Relaxed structures from a DFT study of the Si vacancy on Rh/Si-terminated MnP-type RhSi(101)

They can include metastable forms and reference structures, such as a clean host or a free molecule. Learned potentials proposed many of the starting structures, and made any amorphous part.

A slab (Rh40Si39), relaxed in r2SCAN with the first 32 atoms held:
79
Lattice="6.1796 -8.4515 0 6.1796 8.4515 0 0 0 24" pbc="T T F"
Rh 5.407 -4.42 6.5
Rh 8.497 -4.42 6.5
Rh 0.772 -0.209 6.517
Rh 3.862 -0.209 6.517
Rh 6.952 -0.209 6.517
Rh 10.042 -0.209 6.517
Rh 5.407 4.032 6.5
Rh 8.497 4.032 6.5
Si 5.407 -6.827 6.746
Si 2.317 1.625 6.746
Si 5.407 1.625 6.746
Si 8.497 1.625 6.746
Si 2.317 -2.053 7.222
Si 5.407 -2.053 7.222
Si 8.497 -2.053 7.222
Si 5.407 6.398 7.222
Si 3.862 -3.938 8.284
Si 6.952 -3.938 8.284
Si 3.862 4.514 8.284
Si 6.952 4.514 8.284
Si 0.772 0.836 8.761
Si 3.862 0.836 8.761
Si 6.952 0.836 8.761
Si 10.042 0.836 8.761
Rh 5.407 -5.782 8.989
Rh 3.862 -1.571 9.007
Rh 6.952 -1.571 9.007
Rh 10.042 -1.571 9.007
Rh 2.317 2.67 8.989
Rh 5.407 2.67 8.989
Rh 8.497 2.67 8.989
Rh 6.952 6.88 9.007
Rh 3.851 -3.851 10.69
Rh 6.952 -3.84 10.709
Rh 2.32 0.392 10.694
Rh 5.425 0.382 10.681
Rh 8.479 0.382 10.681
Rh 11.584 0.392 10.694
Rh 3.874 4.6 10.69
Rh 6.952 4.591 10.691
Si 2.316 -2.014 10.917
Si 5.409 6.437 10.918
Si 5.42 -2.025 10.951
Si 8.484 -2.025 10.951
Si 5.404 -5.693 11.402
Si 5.433 2.717 11.368
Si 8.472 2.718 11.368
Si 2.321 2.759 11.403
Si 6.952 0.799 12.544
Si 0.772 0.89 12.492
Si 3.874 0.867 12.476
Si 10.03 0.867 12.476
Si 3.844 -2.871 12.921
Si 10.06 -2.872 12.921
Si 6.952 5.588 12.935
Si 6.952 -2.817 13.081
Rh 3.948 3.203 13.135
Rh 9.957 3.204 13.135
Rh 6.951 -5.216 13.179
Rh 2.309 -0.998 13.163
Rh 5.38 -0.994 13.167
Rh 8.525 -0.994 13.167
Rh 11.594 -0.998 13.163
Rh 6.953 3.2 13.163
Rh 5.297 -3.399 14.714
Rh 8.608 -3.4 14.713
Rh 0.772 0.906 14.838
Rh 3.88 0.903 14.827
Rh 10.025 0.902 14.828
Rh 5.431 5.143 14.789
Rh 8.475 5.143 14.789
Rh 6.953 0.996 14.886
Si 5.376 -5.778 14.969
Si 2.348 2.672 14.967
Si 3.905 -1.474 15.118
Si 10 -1.475 15.118
Si 5.394 2.716 15.061
Si 8.512 2.716 15.061
Si 6.952 7.001 15.187

A slab (Rh40Si39), relaxed in r2SCAN with the first 32 atoms held:
79
Lattice="6.1796 -8.4515 0 6.1796 8.4515 0 0 0 24" pbc="T T F"
Rh 5.407 -4.42 6.5
Rh 8.497 -4.42 6.5
Rh 0.772 -0.209 6.517
Rh 3.862 -0.209 6.517
Rh 6.952 -0.209 6.517
Rh 10.042 -0.209 6.517
Rh 5.407 4.032 6.5
Rh 8.497 4.032 6.5
Si 5.407 -6.827 6.746
Si 2.317 1.625 6.746
Si 5.407 1.625 6.746
Si 8.497 1.625 6.746
Si 2.317 -2.053 7.222
Si 5.407 -2.053 7.222
Si 8.497 -2.053 7.222
Si 5.407 6.398 7.222
Si 3.862 -3.938 8.284
Si 6.952 -3.938 8.284
Si 3.862 4.514 8.284
Si 6.952 4.514 8.284
Si 0.772 0.836 8.761
Si 3.862 0.836 8.761
Si 6.952 0.836 8.761
Si 10.042 0.836 8.761
Rh 5.407 -5.782 8.989
Rh 3.862 -1.571 9.007
Rh 6.952 -1.571 9.007
Rh 10.042 -1.571 9.007
Rh 2.317 2.67 8.989
Rh 5.407 2.67 8.989
Rh 8.497 2.67 8.989
Rh 6.952 6.88 9.007
Rh 3.858 -3.855 10.687
Rh 6.936 -3.851 10.704
Rh 2.317 0.393 10.699
Rh 5.417 0.389 10.687
Rh 8.498 0.382 10.66
Rh 11.577 0.389 10.686
Rh 3.878 4.6 10.704
Rh 6.956 4.597 10.687
Si 2.317 -2.016 10.918
Si 5.414 -2.017 10.944
Si 8.497 -2.044 10.933
Si 5.4 6.435 10.945
Si 5.395 -5.715 11.384
Si 5.419 2.736 11.384
Si 8.497 2.704 11.363
Si 2.317 2.762 11.422
Si 6.951 0.827 12.516
Si 10.043 0.827 12.516
Si 0.767 0.876 12.498
Si 3.869 0.877 12.497
Si 3.858 -2.872 12.923
Si 6.959 5.58 12.923
Si 6.912 -2.843 13.031
Si 10.082 -2.842 13.032
Rh 8.496 -0.976 13.113
Rh 6.997 3.191 13.139
Rh 9.997 3.19 13.14
Rh 6.9 -5.233 13.173
Rh 2.319 -1.002 13.159
Rh 5.387 -1.001 13.165
Rh 11.607 -1 13.166
Rh 3.914 3.22 13.173
Rh 5.303 -3.41 14.73
Rh 8.496 -3.325 14.719
Rh 5.512 5.043 14.73
Rh 0.772 0.899 14.848
Rh 3.865 0.9 14.847
Rh 8.498 5.151 14.782
Rh 7.083 0.891 14.879
Rh 9.905 0.89 14.88
Si 5.351 -5.816 15
Si 5.463 2.639 15
Si 2.318 2.687 14.967
Si 8.496 2.743 15.048
Si 3.912 -1.473 15.126
Si 6.905 6.979 15.125
Si 8.491 -1.019 15.451

A slab (Rh40Si39), relaxed in r2SCAN with the first 32 atoms held:
79
Lattice="6.1796 -8.4515 0 6.1796 8.4515 0 0 0 24" pbc="T T F"
Rh 5.407 -4.42 6.5
Rh 8.497 -4.42 6.5
Rh 0.772 -0.209 6.517
Rh 3.862 -0.209 6.517
Rh 6.952 -0.209 6.517
Rh 10.042 -0.209 6.517
Rh 5.407 4.032 6.5
Rh 8.497 4.032 6.5
Si 5.407 -6.827 6.746
Si 2.317 1.625 6.746
Si 5.407 1.625 6.746
Si 8.497 1.625 6.746
Si 2.317 -2.053 7.222
Si 5.407 -2.053 7.222
Si 8.497 -2.053 7.222
Si 5.407 6.398 7.222
Si 3.862 -3.938 8.284
Si 6.952 -3.938 8.284
Si 3.862 4.514 8.284
Si 6.952 4.514 8.284
Si 0.772 0.836 8.761
Si 3.862 0.836 8.761
Si 6.952 0.836 8.761
Si 10.042 0.836 8.761
Rh 5.407 -5.782 8.989
Rh 3.862 -1.571 9.007
Rh 6.952 -1.571 9.007
Rh 10.042 -1.571 9.007
Rh 2.317 2.67 8.989
Rh 5.407 2.67 8.989
Rh 8.497 2.67 8.989
Rh 6.952 6.88 9.007
Rh 3.886 -3.85 10.684
Rh 6.928 -3.851 10.684
Rh 2.306 0.394 10.702
Rh 5.407 0.394 10.681
Rh 8.508 0.394 10.702
Rh 11.587 0.378 10.689
Rh 3.847 4.59 10.685
Rh 6.968 4.59 10.685
Si 2.329 -2.023 10.924
Si 5.407 -2.011 10.93
Si 8.486 -2.023 10.924
Si 5.407 6.416 10.922
Si 5.407 -5.714 11.406
Si 5.407 2.746 11.382
Si 2.289 2.757 11.407
Si 8.525 2.756 11.406
Si 0.741 0.866 12.511
Si 3.859 0.876 12.492
Si 6.955 0.875 12.492
Si 10.073 0.866 12.511
Si 10.042 -2.864 12.925
Si 6.952 5.586 12.926
Si 3.878 -2.885 12.951
Si 6.936 -2.884 12.951
Rh 3.858 -5.258 13.163
Rh 6.956 -5.258 13.163
Rh 2.349 -1.017 13.15
Rh 5.407 -0.976 13.151
Rh 8.464 -1.017 13.15
Rh 11.588 -1.025 13.163
Rh 3.872 3.208 13.158
Rh 6.943 3.208 13.158
Rh 8.513 -3.328 14.758
Rh 5.407 -3.158 14.823
Rh 0.785 0.82 14.807
Rh 10.03 0.82 14.807
Rh 3.86 0.914 14.849
Rh 6.955 0.914 14.849
Rh 5.408 5.117 14.778
Rh 8.481 5.123 14.758
Si 2.252 2.662 14.969
Si 5.407 2.704 15.037
Si 8.562 2.661 14.97
Si 10.04 -1.489 15.159
Si 3.81 -1.448 15.155
Si 7.004 -1.448 15.155
Si 6.955 6.962 15.16
